Relaxed structures: amorphous B65Al35 oxynitride with 24% N

A learned potential made each cell by melting and quenching, and DFT then relaxed it at 0 K.

A cell of the glass, with its volume free (Al15B29N14O45), relaxed in r2SCAN+rVV10:
103
Lattice="10.2931 0 0 0 10.2931 0 0 0 10.2931" pbc="T T T"
B 9.596 10.117 0.181
B 2.153 2.081 0.297
Al 9.354 2.594 0.351
O 1.483 5.161 0.644
O 0.966 2.692 0.665
O 3.3 2.747 0.658
O 0.912 8.061 1.07
O 7.919 2.135 1.237
B 0.952 4.054 1.448
Al 8.224 5.337 1.363
O 5.983 5.854 1.417
Al 2.128 6.841 1.396
O 9.929 10.018 1.48
N 5.602 3.272 1.555
N 9.749 4.171 1.661
B 0.278 8.854 1.943
B 5.464 4.64 1.984
B 6.97 2.708 2.114
Al 3.694 3.222 2.338
O 3.758 7.815 2.265
O 1.875 3.902 2.628
O 7.616 4.07 2.591
O 8.453 6.581 2.65
B 3.872 9.205 2.591
O 5.124 9.741 2.705
B 8.979 3.679 2.783
Al 5.116 6.81 2.752
N 4.413 5.009 2.903
O 2.715 9.87 2.871
O 1.519 6.32 3.01
O 6.809 1.887 3.346
N 0.075 8.557 3.353
O 3.942 2.003 3.544
B 1.731 5.031 3.651
Al 10.102 6.706 3.759
B 7.723 6.894 3.9
Al 5.637 0.637 3.952
N 9.313 2.998 3.964
B 9.844 9.626 3.958
Al 2.916 0.745 4.148
N 6.301 7.175 4.091
B 4.055 4.74 4.311
O 0.412 4.941 4.315
O 9.425 0.397 4.449
Al 8.135 1.687 4.637
O 2.763 4.922 4.64
B 0.02 3.648 4.665
N 8.686 6.928 4.935
O 4.29 0.105 5.122
O 5.028 4.279 5.116
O 1.609 0.899 5.227
N 6.942 0.27 5.255
B 5.967 7.608 5.454
O 0.709 3.042 5.732
N 4.568 8.034 5.934
B 1.005 1.715 6.045
B 4.021 9.363 5.988
B 4.938 3.419 6.192
O 6.11 2.705 6.348
B 8.291 7.222 6.277
B 7.648 10.186 6.286
O 6.93 7.63 6.434
O 8.411 2.518 6.453
B 3.78 7.106 6.762
B 7.259 3.147 6.896
O 9.918 4.844 6.946
O 3.004 9.715 6.889
O 3.898 3.239 7.009
O 4.212 5.929 7.182
O 2.475 7.473 7.177
O 8.566 10.059 7.169
O 0.471 1.517 7.341
Al 9.888 3.189 7.337
N 9.16 7.141 7.398
B 2.136 8.774 7.36
B 9.945 5.965 7.668
O 7.298 4.21 7.761
O 0.939 9.102 8.001
Al 3.578 4.586 8.071
Al 9.948 0.125 8.167
O 2.006 4.308 8.75
Al 10.112 7.796 8.794
B 8.065 4.332 8.921
O 6.248 9.927 8.938
O 9.167 3.414 9.031
N 0.382 6.121 8.958
B 5.846 0.927 9.115
O 6.493 2.074 9.24
B 5.352 8.944 9.289
O 4.454 1.211 9.381
O 4.83 4.514 9.384
B 1.304 5.219 9.486
N 5.386 7.538 9.478
O 9.324 9.11 9.604
B 3.458 0.258 9.704
N 3.924 9.235 9.658
O 9.647 1.011 9.762
Al 5.991 5.855 9.764
B 3.982 7.762 9.846
N 7.699 5.237 9.916
O 2.227 0.823 10.034
Al 5.077 2.897 10.092
O 3.114 6.843 10.235

A cell of the glass, with its volume free (Al15B27N14O42), relaxed in r2SCAN+rVV10:
98
Lattice="10.3248 0 0 0 10.3248 0 0 0 10.3248" pbc="T T T"
O 4.628 5.361 0.016
O 2.966 3.467 0.06
O 5.811 9.727 0.076
O 10.27 9.094 0.479
N 3.289 1.031 0.658
O 9.958 1.407 0.723
O 4.071 8.044 0.716
O 7.121 1.248 0.753
B 10.283 2.555 1.094
N 0.274 3.839 1.271
O 6.091 3.887 1.254
B 5.06 4.696 1.25
O 2.191 6.013 1.275
B 9.833 8.631 1.63
O 8.881 7.623 1.727
Al 5.37 9.076 1.896
B 3.118 0.49 1.968
Al 3.713 6.888 2.043
B 7.064 1.003 2.124
O 8.267 5.313 2.167
Al 1.161 5.077 2.334
B 9.011 6.39 2.321
Al 7.295 3.869 2.5
N 4.346 5.115 2.461
O 3.991 9.984 2.532
O 6.734 10.065 2.542
O 5.376 7.473 2.704
N 1.932 0.924 2.826
N 7.503 2.093 2.95
N 0.14 9.152 2.929
O 10.322 6.271 2.986
O 3.359 2.888 3.135
B 0.737 0.252 3.198
B 3.431 4.308 3.175
B 2.202 2.188 3.381
O 2.738 7.572 3.411
Al 1.008 7.646 3.568
N 2.272 4.933 3.872
Al 5.967 6.292 3.894
B 9.513 9.725 4.046
N 10.061 0.699 4.122
O 6.647 4.532 4.113
O 1.22 2.824 4.238
O 7.561 6.896 4.241
B 7.671 1.985 4.348
N 8.492 9.077 4.721
B 1.782 4.032 4.832
B 8.395 7.623 4.948
B 7.237 9.807 4.921
N 8.447 3.113 5.008
Al 10.001 2.203 5.13
B 7.592 4.259 5.149
O 6.147 8.968 5.144
N 7.157 0.906 5.191
O 4.772 6.38 5.239
Al 3.153 7.391 5.152
O 1.145 7.639 5.308
O 3.8 8.902 5.814
B 5.07 9.492 5.785
N 9.205 7.008 6.023
B 6.106 1.315 6.15
O 1.807 4.003 6.177
O 7.596 5.13 6.224
B 0.247 7.307 6.324
N 5.106 0.356 6.524
O 5.997 2.59 6.637
O 0.614 1.99 6.659
B 1.889 2.681 6.748
O 1.59 10.105 6.731
B 8.488 5.999 6.811
O 2.93 6.535 6.77
Al 4.635 5.994 6.938
Al 3.309 0.107 7.005
N 3.019 2.054 7.169
B 0.764 0.639 7.321
O 0.77 7.122 7.582
Al 4.62 2.787 7.694
B 2.045 6.778 7.803
O 4.694 4.574 7.988
O 8.662 5.938 8.151
O 0.08 0.529 8.428
O 5.225 6.807 8.438
O 3.703 9.458 8.602
B 8.079 5.097 9.07
B 5.438 5.396 9.095
O 2.634 6.713 9.052
O 6.75 5.007 9.242
O 4.599 1.988 9.305
Al 4.03 7.853 9.328
O 0.917 4.849 9.418
O 8 10.055 9.492
Al 4.393 0.255 9.782
Al 9.656 0.078 9.864
O 8.908 4.35 9.887
Al 2.559 5.152 10.082
B 10.247 4.417 10.167
B 7.025 0.128 10.29
B 3.521 2.268 10.313

A cell of the glass, with its volume free (Al15B29N14O45), relaxed in r2SCAN+rVV10:
103
Lattice="10.4278 0 0 0 10.4278 0 0 0 10.4278" pbc="T T T"
B 6.904 2.763 0.135
O 9.723 4.789 0.207
O 5.582 5.594 0.163
O 7.846 6.028 0.195
B 10.348 8.494 0.152
N 7.37 1.436 0.348
B 6.543 6.609 0.347
B 3.339 8.164 0.331
B 6.663 0.239 0.35
O 3.792 4.32 0.598
B 0.215 2.481 0.802
N 3.291 9.55 0.807
O 6.011 3.354 0.962
B 8.961 5.607 0.97
O 3.358 7.001 0.968
O 1.481 2.768 1.121
N 6.731 9.386 1.111
B 5.224 4.52 1.167
O 0.472 8.222 1.394
O 9.6 2.46 1.647
Al 2.39 4.085 1.66
O 6.432 7.152 1.859
O 1.516 5.564 2.133
O 9.054 6.025 2.231
B 6.741 8.55 2.228
B 3.162 9.885 2.236
N 5.28 5.091 2.564
Al 2.611 7.077 2.592
O 3.387 0.702 2.727
B 0.087 8.52 2.667
B 5.999 6.254 2.896
O 2.795 8.795 3.005
O 9.703 9.473 3.039
O 3.38 3.719 3.13
Al 0.064 5.666 3.092
B 4.053 4.967 3.344
O 7.767 1.296 3.352
Al 9.296 2.53 3.358
O 0.583 7.502 3.61
N 7.026 8.834 3.595
Al 3.779 2.031 3.768
O 10.281 4.035 3.846
O 3.394 6.066 3.777
Al 8.267 10.113 3.753
B 6.823 2.216 3.887
O 5.525 2.102 4.013
O 7.677 3.323 4.24
N 6.31 6.603 4.247
N 10.4 1.452 4.351
B 6.983 7.822 4.586
B 1.32 1.29 4.868
B 0.19 7.239 5.005
N 2.486 2.022 5.093
B 9.878 4.564 5.071
N 9.897 6.007 5.076
B 10.128 0.373 5.191
B 6.097 5.571 5.246
O 4.93 5.024 5.545
O 8.9 10.246 5.508
O 1.033 10.377 5.519
B 7.786 3.652 5.73
O 7.256 5.171 5.916
O 7.647 7.931 5.859
O 9.204 3.849 6.001
O 0.315 8.03 6.036
B 2.063 2.834 6.249
Al 8.511 6.373 6.329
O 2.471 4.118 6.438
O 7.059 2.821 6.514
Al 1.378 9.198 6.799
Al 3.866 4.946 6.904
O 2.792 8.231 6.988
Al 8.006 9.603 6.974
O 1.133 2.24 7.087
O 6.394 10.156 7.206
Al 6.181 3.05 7.975
N 8.923 6.197 8.054
O 9.138 8.653 8.087
O 4.997 4.37 8.176
O 3.476 6.262 8.211
B 3.188 7.675 8.151
O 0.708 10.129 8.173
B 5.801 0.294 8.296
O 8.834 0.453 8.282
N 5.118 1.588 8.31
B 9.442 7.362 8.617
Al 1.425 1.643 8.685
B 9.815 9.888 8.727
B 3.809 1.734 8.818
O 2.915 2.738 8.934
O 2.984 0.521 9.082
N 7.577 3.334 9.282
Al 8.558 4.914 9.287
N 3.307 8.432 9.331
Al 8.662 1.74 9.494
Al 4.203 5.219 9.536
N 5.947 10.113 9.604
O 10.266 7.41 9.733
O 0.007 2.032 9.846
O 6.293 7.618 9.819
B 3.23 9.809 9.824
B 6.282 8.89 10.227
O 9.903 9.706 10.173
